Relaxed surfaces of SbCsK2 (Fm-3m)

Miller indices refer to the conventional cell with roughly a = 8.4 Å. A slab's termination, or an adsorbate's site, needn't be the most stable one. Unless it was free, the lattice is the bulk crystal's, which may come from another functional.

A (111) slab (6 Cs, 12 K and 6 Sb atoms), relaxed in r2SCAN+D3(BJ):
24
Lattice="6.0407 0 0 0 10.4629 0 0 0 31.1767" pbc="T T F"
Cs 0 3.612 8.402
K 0 7.441 9.24
K 3.02 1.362 9.447
Sb 3.02 5.145 10.496
Sb 0 0.137 10.763
K 3.02 8.646 11.551
K 0 3.551 11.98
Cs 3.02 1.667 13.149
Cs 0 7.076 13.083
K 3.02 5.222 14.315
K 0 0.019 14.4
Sb 0 3.488 15.588
Sb 3.02 8.719 15.588
K 0 6.957 16.777
K 3.02 1.753 16.862
Cs 3.02 5.309 18.028
Cs 0 10.362 18.094
K 0 3.424 19.196
K 3.02 8.792 19.626
Sb 0 6.838 20.414
Sb 3.02 1.83 20.681
K 3.02 5.613 21.73
K 0 9.997 21.936
Cs 0 3.364 22.774

A (331) slab (14 Cs, 28 K and 14 Sb atoms), relaxed in r2SCAN+D3(BJ) with the first 22 atoms held:
56
Lattice="12.0815 0 0 3.0204 13.1655 0 0 0 30.0991" pbc="T T F"
K 3.02 11.78 12.6
K 9.061 11.78 12.6
Sb 6.041 9.701 13.09
Sb 12.081 9.701 13.09
K 3.02 7.622 13.58
K 9.061 7.622 13.58
Cs 6.041 5.543 14.07
Cs 12.081 5.543 14.07
K 3.02 3.465 14.56
K 9.061 3.465 14.56
Sb 6.041 1.386 15.05
Sb 12.081 1.386 15.05
K 6.041 12.473 15.54
K 12.081 12.473 15.54
Cs 3.02 10.394 16.03
Cs 9.061 10.394 16.03
K 6.041 8.315 16.519
K 12.081 8.315 16.519
Sb 3.02 6.236 17.009
Sb 9.061 6.236 17.009
K 6.041 4.158 17.499
K 12.081 4.158 17.499
K 11.966 12.435 7.859
K 6.004 11.929 8.044
Cs 6.274 3.886 8.312
K 10.348 3.041 8.523
K 2.664 2.448 8.71
Sb 12.079 0.101 9.231
Sb 5.895 0.201 9.197
Cs 2.824 9.381 10.053
Cs 9.209 9.368 10.069
K 12.118 6.654 10.609
K 6.024 6.991 10.781
Sb 3.112 4.957 11.131
Sb 9.007 4.974 11.102
Cs 9.028 0.52 11.718
K 6.018 2.739 11.739
K 12.148 2.766 11.714
Cs 3.025 0.395 11.888
Cs 3.015 2.376 18.211
K 0.022 0.033 18.36
K 5.974 0.005 18.385
Cs 9.094 2.252 18.381
Sb 5.949 10.98 18.968
Sb 12.136 10.963 18.997
K 3.037 8.946 19.318
K 9.025 9.283 19.49
Cs 6.237 6.556 20.046
Cs 11.933 6.569 20.03
Sb 12.228 2.57 20.902
Sb 6.043 2.671 20.868
K 3.377 0.324 21.389
K 10.795 12.897 21.577
Cs 2.788 12.051 21.787
K 3.057 4.008 22.055
K 9.177 3.503 22.24

A (100) slab (8 Cs, 16 K and 8 Sb atoms), relaxed in r2SCAN+D3(BJ):
32
Lattice="8.5429 0 0 0 8.5429 0 0 0 33.4658" pbc="T T F"
K 2.136 2.136 8.527
K 2.136 6.407 8.527
Cs 5.186 0 9.438
Cs 7.628 4.271 9.438
Sb 0.132 0 10.304
Sb 4.139 4.271 10.304
K 2.136 2.136 12.366
K 2.136 6.407 12.366
K 6.407 2.136 12.458
K 6.407 6.407 12.458
Cs 0.066 0 14.603
Sb 4.302 0 14.607
Cs 4.206 4.271 14.603
Sb 8.513 4.271 14.607
K 2.136 2.136 16.748
K 6.407 2.136 16.718
K 2.136 6.407 16.748
K 6.407 6.407 16.718
Sb 0.03 0 18.859
Cs 4.337 0 18.863
Sb 4.241 4.271 18.859
Cs 8.477 4.271 18.863
K 2.136 2.136 21.007
K 2.136 6.407 21.007
K 6.407 2.136 21.099
K 6.407 6.407 21.099
Sb 4.404 0 23.162
Sb 8.411 4.271 23.162
Cs 0.915 0 24.027
Cs 3.356 4.271 24.027
K 6.407 2.136 24.939
K 6.407 6.407 24.939

A (311) slab (12 Cs, 24 K and 12 Sb atoms), relaxed in r2SCAN+D3(BJ) with the first 22 atoms held:
48
Lattice="10.4629 0 0 3.4876 11.5671 0 0 0 31.8347" pbc="T T F"
K 6.975 1.052 12.698
K 8.719 6.835 12.698
Cs 3.488 2.103 13.342
Cs 5.231 7.887 13.342
K 10.463 3.155 13.986
K 12.207 8.938 13.986
Sb 6.975 4.206 14.629
Sb 8.719 9.99 14.629
K 3.488 5.258 15.273
K 5.231 11.041 15.273
Cs 8.719 0.526 15.917
Cs 10.463 6.309 15.917
K 5.231 1.577 16.561
K 6.975 7.361 16.561
Sb 1.744 2.629 17.205
Sb 3.488 8.412 17.205
K 8.719 3.68 17.849
K 10.463 9.464 17.849
Cs 5.231 4.732 18.493
Cs 6.975 10.516 18.493
K 0 0 19.137
K 1.744 5.784 19.137
Cs 5.55 4.641 7.253
K 8.375 0.487 8.83
K 10.177 6.543 8.894
Sb 5.281 1.725 9.645
K 6.357 10.703 9.641
Sb 6.925 7.219 9.651
K 1.91 2.727 10.068
K 3.528 8.273 10.137
Cs 8.449 3.75 10.904
Cs 9.667 9.716 10.949
K 4.997 4.805 11.316
Sb 10.363 0.041 11.813
Sb 12.06 5.817 11.973
Sb 7.122 1.018 19.862
Sb 8.819 6.794 20.022
K 3.722 2.03 20.518
Cs 10.733 3.085 20.931
Cs 13.003 8.686 20.885
K 8.679 10.129 21.698
K 6.809 4.108 21.766
Sb 3.438 5.11 22.189
K 5.85 7.7 22.194
Sb 5.282 11.183 22.184
K 9.005 0.292 22.941
K 10.807 6.348 23.004
Cs 3.169 2.195 24.581

A (111) slab (10 Cs, 20 K and 10 Sb atoms), relaxed in r2SCAN+D3(BJ) with the first 14 atoms held:
40
Lattice="6.0407 0 0 0 10.4629 0 0 0 41.0412" pbc="T T F"
K 3.02 1.744 16.821
K 0 6.975 16.821
Cs 0 0 18.054
Cs 3.02 5.231 18.054
K 0 3.488 19.288
K 3.02 8.719 19.288
Sb 3.02 1.744 20.521
Sb 0 6.975 20.521
K 0 0 21.754
K 3.02 5.231 21.754
Cs 0 3.488 22.987
Cs 3.02 8.719 22.987
K 3.02 1.744 24.22
K 0 6.975 24.22
Cs 0 3.598 8.399
K 0 7.419 9.263
K 3.02 1.32 9.431
Sb 3.02 5.122 10.495
Sb 0 0.121 10.769
K 3.02 8.629 11.565
K 0 3.539 11.983
Cs 3.02 1.67 13.124
Cs 0 7.058 13.117
K 3.02 5.22 14.325
K 0 0.015 14.386
Sb 0 3.503 15.616
Sb 3.02 8.703 15.55
Sb 0 10.447 25.426
Sb 3.02 5.248 25.491
K 0 3.472 26.655
K 3.02 8.73 26.717
Cs 3.02 1.818 27.917
Cs 0 6.893 27.924
K 0 10.411 29.058
K 3.02 5.322 29.476
Sb 0 3.367 30.273
Sb 3.02 8.829 30.546
K 3.02 2.168 31.611
K 0 6.531 31.778
Cs 0 10.352 32.642
